Relaxed crystal structures

CsNbCl6 (F-43m), relaxed in r2SCAN:
{"group": "F-43m", "cell": {"a": 10.354}, "sites": [["Nb", "4a", 0, 0, 0], ["Cs", "4c", 0.25, 0.25, 0.25], ["Cl", "24f", 0.2288, 0, 0]]}

CsNbBr6 (F-43m), relaxed in r2SCAN:
{"group": "F-43m", "cell": {"a": 10.819}, "sites": [["Nb", "4a", 0, 0, 0], ["Cs", "4c", 0.25, 0.25, 0.25], ["Br", "24f", 0.2342, 0, 0]]}
